Relaxed structures from a DFT study of Si2H6 adsorbed on bare MgO(100)

They can include metastable forms and reference structures, such as a clean host or a free molecule. Learned potentials proposed many of the starting structures, and made any amorphous part.

A slab (H6Mg48O48Si2), relaxed in r2SCAN+rVV10 with the first 32 atoms held:
104
Lattice="11.8655 0 0 0 11.8655 0 0 0 25" pbc="T T F"
O 1.464 1.476 5
O 4.431 1.476 5
O 7.397 1.476 5
O 10.364 1.476 5
Mg 2.948 2.96 5.04
Mg 5.915 2.96 5.04
Mg 8.881 2.96 5.04
Mg 11.847 2.96 5.04
O 1.464 4.442 5
O 4.431 4.442 5
O 7.397 4.442 5
O 10.364 4.442 5
Mg 2.948 5.926 5.04
Mg 5.915 5.926 5.04
Mg 8.881 5.926 5.04
Mg 11.847 5.926 5.04
O 1.464 7.408 5
O 4.431 7.408 5
O 7.397 7.408 5
O 10.364 7.408 5
Mg 2.948 8.892 5.04
Mg 5.915 8.892 5.04
Mg 8.881 8.892 5.04
Mg 11.847 8.892 5.04
O 1.464 10.375 5
O 4.431 10.375 5
O 7.397 10.375 5
O 10.364 10.375 5
Mg 2.948 11.859 5.04
Mg 5.915 11.859 5.04
Mg 8.881 11.859 5.04
Mg 11.847 11.859 5.04
Mg 1.465 1.476 7.122
Mg 4.431 1.476 7.124
Mg 7.397 1.476 7.123
Mg 10.364 1.476 7.12
O 2.949 2.956 7.125
O 5.913 2.956 7.126
O 8.881 2.959 7.12
O 11.847 2.959 7.121
Mg 1.464 4.443 7.12
Mg 4.431 4.443 7.121
Mg 7.398 4.443 7.12
Mg 10.364 4.443 7.12
O 2.946 5.927 7.117
O 5.916 5.927 7.117
O 8.881 5.926 7.12
O 11.846 5.926 7.12
Mg 1.464 7.409 7.118
Mg 4.431 7.409 7.117
Mg 7.398 7.409 7.119
Mg 10.364 7.409 7.12
O 2.946 8.891 7.117
O 5.916 8.891 7.117
O 8.881 8.892 7.12
O 11.846 8.892 7.12
Mg 1.464 10.375 7.12
Mg 4.431 10.375 7.121
Mg 7.398 10.375 7.12
Mg 10.364 10.375 7.12
O 2.949 11.862 7.125
O 5.913 11.862 7.125
O 8.881 11.858 7.12
O 11.847 11.858 7.12
O 1.462 1.476 9.241
O 7.4 1.476 9.241
O 10.364 1.476 9.241
Mg 2.939 2.968 9.21
Mg 5.923 2.968 9.211
Mg 8.882 2.959 9.201
Mg 11.846 2.959 9.201
O 1.462 4.445 9.239
O 7.4 4.445 9.239
O 10.364 4.442 9.241
O 4.431 4.451 9.222
Mg 2.948 5.927 9.195
Mg 5.914 5.927 9.195
Mg 8.881 5.926 9.2
Mg 11.847 5.926 9.2
O 1.465 7.409 9.239
O 4.431 7.409 9.239
O 7.397 7.409 9.239
O 10.364 7.409 9.241
Mg 2.948 8.89 9.195
Mg 5.914 8.89 9.195
Mg 8.881 8.892 9.2
Mg 11.847 8.892 9.2
O 1.462 10.372 9.239
O 4.431 10.367 9.222
O 7.4 10.372 9.239
O 10.364 10.375 9.241
Mg 2.939 11.85 9.21
Mg 5.923 11.85 9.211
Mg 8.882 11.858 9.2
Mg 11.846 11.858 9.2
O 4.431 1.476 9.286
H 3.21 3.176 11.607
H 5.651 3.174 11.608
H 3.208 11.648 11.605
H 5.648 11.646 11.609
Si 4.428 0.312 12.273
Si 4.43 2.644 12.274
H 4.429 3.188 13.659
H 4.423 11.632 13.658

A slab (H6Mg48O48Si2), relaxed in r2SCAN+rVV10 with the first 32 atoms held:
104
Lattice="11.8655 0 0 0 11.8655 0 0 0 25" pbc="T T F"
O 1.464 1.476 5
O 4.431 1.476 5
O 7.397 1.476 5
O 10.364 1.476 5
Mg 2.948 2.96 5.04
Mg 5.915 2.96 5.04
Mg 8.881 2.96 5.04
Mg 11.847 2.96 5.04
O 1.464 4.442 5
O 4.431 4.442 5
O 7.397 4.442 5
O 10.364 4.442 5
Mg 2.948 5.926 5.04
Mg 5.915 5.926 5.04
Mg 8.881 5.926 5.04
Mg 11.847 5.926 5.04
O 1.464 7.408 5
O 4.431 7.408 5
O 7.397 7.408 5
O 10.364 7.408 5
Mg 2.948 8.892 5.04
Mg 5.915 8.892 5.04
Mg 8.881 8.892 5.04
Mg 11.847 8.892 5.04
O 1.464 10.375 5
O 4.431 10.375 5
O 7.397 10.375 5
O 10.364 10.375 5
Mg 2.948 11.859 5.04
Mg 5.915 11.859 5.04
Mg 8.881 11.859 5.04
Mg 11.847 11.859 5.04
Mg 1.464 1.476 7.114
Mg 4.429 1.473 7.117
Mg 7.397 1.476 7.114
Mg 10.366 1.48 7.118
O 2.942 2.954 7.111
O 5.912 2.958 7.113
O 8.88 2.962 7.118
O 11.847 2.958 7.115
Mg 1.461 4.44 7.117
Mg 4.419 4.431 7.11
Mg 7.399 4.444 7.135
Mg 10.364 4.442 7.123
O 2.946 5.923 7.112
O 5.927 5.939 7.144
O 11.845 5.925 7.116
Mg 1.465 7.409 7.114
Mg 4.432 7.411 7.134
Mg 7.397 7.408 7.087
Mg 10.363 7.407 7.133
O 2.951 8.892 7.118
O 8.868 8.879 7.143
O 11.849 8.897 7.112
Mg 1.468 10.378 7.117
Mg 4.431 10.376 7.123
Mg 7.395 10.374 7.132
Mg 10.375 10.387 7.111
O 2.947 11.859 7.114
O 5.914 11.856 7.116
O 8.886 11.86 7.112
O 11.851 11.862 7.114
O 8.864 5.942 7.154
O 5.931 8.875 7.154
Mg 5.919 0 9.2
Mg 8.884 0.012 9.195
Mg 11.855 0.001 9.198
O 1.465 1.476 9.234
O 4.431 1.472 9.232
O 7.397 1.476 9.231
O 10.364 1.479 9.233
Mg 5.909 2.941 9.198
Mg 2.94 2.952 9.195
Mg 8.877 2.952 9.203
Mg 11.849 2.958 9.2
O 1.461 4.442 9.232
O 4.402 4.413 9.207
O 7.377 4.435 9.225
O 10.382 4.424 9.228
Mg 5.828 5.839 9.215
Mg 2.93 5.92 9.198
Mg 11.854 5.93 9.2
O 1.465 7.409 9.231
O 4.424 7.388 9.225
O 10.373 7.432 9.211
Mg 0 8.895 9.195
Mg 2.941 8.888 9.202
Mg 8.969 8.98 9.215
O 1.468 10.375 9.233
O 4.413 10.393 9.227
O 7.42 10.384 9.211
O 10.39 10.402 9.225
Mg 2.947 11.86 9.199
Mg 8.95 5.86 9.299
Mg 5.848 8.961 9.299
O 7.387 7.398 9.458
H 8.575 6.316 11.171
Si 7.473 7.484 11.189
H 6.305 8.586 11.171
H 5.323 5.335 11.625
H 8.482 8.493 11.68
Si 6.14 6.152 12.591
H 6.873 5.161 13.424
H 5.15 6.885 13.424
